Relaxed crystal structures

Ba3La7Cr7Ti3O30 (P1), relaxed in r2SCAN+U:
{"group": "P1", "cell": {"a": 5.586, "b": 7.822, "c": 14.61, "alpha": 105.46, "beta": 101.07, "gamma": 90}, "sites": [["Ba", "1a", 0, 0, 0], ["Ba", "1a", -0.0004, 0.5037, 0.9982], ["Ba", "1a", 0.3908, 0.4011, 0.7917], ["La", "1a", 0.2073, 0.7012, 0.3992], ["La", "1a", 0.1917, 0.199, 0.3948], ["La", "1a", 0.3932, 0.895, 0.7951], ["La", "1a", 0.5975, 0.0991, 0.2], ["La", "1a", 0.6023, 0.6045, 0.2025], ["La", "1a", 0.7961, 0.7981, 0.5982], ["La", "1a", 0.7993, 0.3007, 0.5902], ["Cr", "1a", 0.0981, 0.3528, 0.2003], ["Cr", "1a", 0.0984, 0.851, 0.2004], ["Cr", "1a", 0.2958, 0.0477, 0.5939], ["Cr", "1a", 0.2961, 0.5496, 0.5943], ["Cr", "1a", 0.6991, 0.4504, 0.3966], ["Cr", "1a", 0.6996, 0.9501, 0.3977], ["Cr", "1a", 0.8933, 0.6508, 0.794], ["Ti", "1a", 0.4983, 0.7506, 0.9973], ["Ti", "1a", 0.5006, 0.2524, 0.0007], ["Ti", "1a", 0.8939, 0.15, 0.7938], ["O", "1a", 0.0075, 0.4589, 0.4902], ["O", "1a", 0.0669, 0.575, 0.6852], ["O", "1a", 0.0393, 0.6051, 0.2069], ["O", "1a", 0.0719, 0.1139, 0.6879], ["O", "1a", 0.1641, 0.1046, 0.2055], ["O", "1a", 0.1979, 0.2014, 0.8944], ["O", "1a", 0.205, 0.698, 0.8951], ["O", "1a", 0.229, 0.7977, 0.5917], ["O", "1a", 0.3142, 0.7831, 0.1033], ["O", "1a", 0.3652, 0.2968, 0.5908], ["O", "1a", 0.3154, 0.3239, 0.1034], ["O", "1a", 0.3921, 0.4392, 0.3017], ["O", "1a", 0.3963, 0.8657, 0.3006], ["O", "1a", 0.5083, -0.0376, 0.4996], ["O", "1a", 0.4787, 1.0044, 1.003], ["O", "1a", 0.5202, 0.5004, -0.0012], ["O", "1a", 0.5137, 0.5391, 0.5007], ["O", "1a", 0.585, 0.6404, 0.699], ["O", "1a", 0.5888, 0.0623, 0.6985], ["O", "1a", 0.6289, 0.2008, 0.3983], ["O", "1a", 0.6874, 0.1761, 0.8936], ["O", "1a", 0.689, 0.7218, 0.8961], ["O", "1a", 0.7694, 0.6988, 0.3943], ["O", "1a", 0.7886, 0.8178, 0.1019], ["O", "1a", 0.7912, 0.2869, 0.0996], ["O", "1a", 0.8844, 0.3596, 0.2936], ["O", "1a", 0.8654, 0.3921, 0.7901], ["O", "1a", 0.9427, 0.8969, 0.7884], ["O", "1a", 0.89, 0.9379, 0.2961], ["O", "1a", 1.0041, 0.0377, 0.4927]]}

LaCrO4 (I41/a), relaxed in r2SCAN+U:
{"group": "I4_1/a", "origin": 2, "cell": {"a": 5.183, "c": 11.956}, "sites": [["La", "4b", 0, 0.25, 0.625], ["Cr", "4a", 0, 0.25, 0.125], ["O", "16f", 0.1245, -0.0014, 0.1994]]}

Bi2CrVO8 (I-4), relaxed in r2SCAN+U:
{"group": "I-4", "cell": {"a": 5.109, "c": 11.652}, "sites": [["Bi", "2b", 0, 0, 0.5], ["Bi", "2c", 0, 0.5, 0.25], ["Cr", "2a", 0, 0, 0], ["V", "2d", 0, 0.5, 0.75], ["O", "8g", 0.1384, -0.2499, 0.0764], ["O", "8g", -0.1382, 0.7509, 0.6719]]}

PbCrO4 (I41/a), relaxed in r2SCAN+U:
{"group": "I4_1/a", "origin": 2, "cell": {"a": 5.205, "c": 12.376}, "sites": [["Pb", "4b", 0, 0.25, 0.625], ["Cr", "4a", 0, 0.25, 0.125], ["O", "16f", 0.1117, 0.0121, 0.1992]]}

Ca2CrTiO6 (P21/c), relaxed in r2SCAN+U:
{"group": "P2_1/n", "cell": {"a": 5.324, "b": 5.418, "c": 7.51, "beta": 89.94}, "sites": [["Ca", "4e", 0.9916, 0.0404, 0.2494], ["Cr", "2c", 0, 0.5, 0], ["Ti", "2b", 0.5, 0, 0], ["O", "4e", 0.0722, 0.4842, 0.2452], ["O", "4e", 0.7168, 0.2926, 0.0371], ["O", "4e", 0.7134, 0.2892, 0.4608]]}

La3Ga2CrO9 (C2), relaxed in r2SCAN+U:
{"group": "C2", "cell": {"a": 18.28, "b": 5.532, "c": 7.787, "beta": 116.09}, "sites": [["La", "2a", 0, 0.5003, 0], ["La", "2b", 0, 0.5, 0.5], ["La", "4c", 0.167, -0.0007, 0.1677], ["La", "4c", 0.3334, 0.5002, 0.3338], ["Ga", "4c", -0.0002, 0, 0.2497], ["Ga", "4c", 0.8333, 0.5, 0.0832], ["Cr", "4c", 0.1667, 0.5001, 0.4168], ["O", "2a", 0, 0.9396, 0], ["O", "2b", 0, 0.0603, 0.5], ["O", "4c", 0.1668, 0.5612, 0.1663], ["O", "4c", 0.3335, 0.9388, 0.3329], ["O", "4c", 0.0941, 0.2168, 0.314], ["O", "4c", 0.2392, 0.7823, 0.5192], ["O", "4c", 0.4275, 0.2182, 0.6472], ["O", "4c", 0.5728, 0.7814, 0.8531], ["O", "4c", 0.7603, 0.2193, 0.9798], ["O", "4c", 0.9062, 0.781, 0.1863]]}

La3Ga2CrO9 (P212121), relaxed in r2SCAN:
{"group": "P2_12_12_1", "cell": {"a": 5.521, "b": 16.488, "c": 7.78}, "sites": [["La", "4a", 0.7449, 0.1738, 0.249], ["La", "4a", 0.7445, 0.5071, 0.2508], ["La", "4a", 0.745, 0.8402, 0.2508], ["Cr", "4a", 0.2497, 0.1668, -0.0002], ["Ga", "4a", 0.2502, 0.5003, 0.0003], ["Ga", "4a", 0.25, 0.8333, -0.0001], ["O", "4a", 0.8194, 0.3303, 0.2504], ["O", "4a", 0.8195, 0.6637, 0.2499], ["O", "4a", 0.8189, 0.9973, 0.2497], ["O", "4a", 0.4754, 0.2582, 0.0363], ["O", "4a", 0.4768, 0.5914, 0.037], ["O", "4a", 0.4765, 0.9247, 0.0367], ["O", "4a", 0.4765, 0.258, 0.4628], ["O", "4a", 0.4752, 0.5916, 0.4633], ["O", "4a", 0.476, 0.9249, 0.4622]]}

Sr2CrGeO6 (Fm-3m), relaxed in r2SCAN:
{"group": "Fm-3m", "cell": {"a": 7.629}, "sites": [["Sr", "8c", 0.25, 0.25, 0.25], ["Cr", "4a", 0, 0, 0], ["Ge", "4b", 0.5, 0.5, 0.5], ["O", "24e", 0.2522, 0, 0]]}

La3Al2CrO9 (C2), relaxed in r2SCAN:
{"group": "C2", "cell": {"a": 17.959, "b": 5.412, "c": 7.662, "beta": 115.67}, "sites": [["La", "2a", 0, 0.5, 0], ["La", "2b", 0, 0.498, 0.5], ["La", "4c", 0.1667, 0, 0.1658], ["La", "4c", 0.3342, 0.5015, 0.3322], ["Al", "4c", -0.0015, -0.0011, 0.2481], ["Al", "4c", 0.8333, 0.5006, 0.083], ["Cr", "4c", 0.1655, 0.5007, 0.4155], ["O", "2a", 0, 0.9638, 0], ["O", "2b", 0, 0.0351, 0.5], ["O", "4c", 0.166, 0.5385, 0.1603], ["O", "4c", 0.3343, 0.9623, 0.3284], ["O", "4c", 0.0899, 0.2166, 0.3217], ["O", "4c", 0.2397, 0.7819, 0.509], ["O", "4c", 0.4289, 0.226, 0.6606], ["O", "4c", 0.576, 0.7717, 0.8439], ["O", "4c", 0.7575, 0.2284, 0.9891], ["O", "4c", 0.9081, 0.7747, 0.1752]]}

La3Fe2CrO9 (I212121), relaxed in r2SCAN+U:
{"group": "I2_12_12_1", "cell": {"a": 5.582, "b": 7.816, "c": 16.555}, "sites": [["La", "4a", 0.0074, 0, 0.25], ["La", "8d", 0.0077, 0.0013, 0.9173], ["Fe", "4c", 0, 0.25, 0.4166], ["Fe", "4c", 0, 0.25, 0.7504], ["Cr", "4c", 0, 0.25, 0.083], ["O", "4a", 0.5801, 0, 0.25], ["O", "4b", 0.25, 0.2062, 0], ["O", "4b", 0.25, 0.7935, 0], ["O", "8d", 0.0815, 0.4972, 0.0828], ["O", "8d", 0.2469, 0.2048, 0.1655], ["O", "8d", 0.2498, 0.2062, 0.333]]}

La3Ga2CrO9 (C2), relaxed in r2SCAN:
{"group": "C2", "cell": {"a": 18.271, "b": 5.53, "c": 7.784, "beta": 116.1}, "sites": [["La", "2a", 0, 0.5001, 0], ["La", "2b", 0, 0.5003, 0.5], ["La", "4c", 0.1671, -0.0005, 0.1681], ["La", "4c", 0.3333, 0.5001, 0.3341], ["Ga", "4c", -0.0003, 0, 0.2497], ["Ga", "4c", 0.8333, 0.5, 0.0832], ["Cr", "4c", 0.1668, 0.5, 0.4169], ["O", "2a", 0, 0.9395, 0], ["O", "2b", 0, 0.0605, 0.5], ["O", "4c", 0.1669, 0.5611, 0.1666], ["O", "4c", 0.3335, 0.9387, 0.3331], ["O", "4c", 0.0938, 0.2179, 0.3136], ["O", "4c", 0.2397, 0.7809, 0.5195], ["O", "4c", 0.4271, 0.219, 0.6465], ["O", "4c", 0.573, 0.7809, 0.8535], ["O", "4c", 0.7602, 0.2196, 0.9795], ["O", "4c", 0.9065, 0.7804, 0.1868]]}
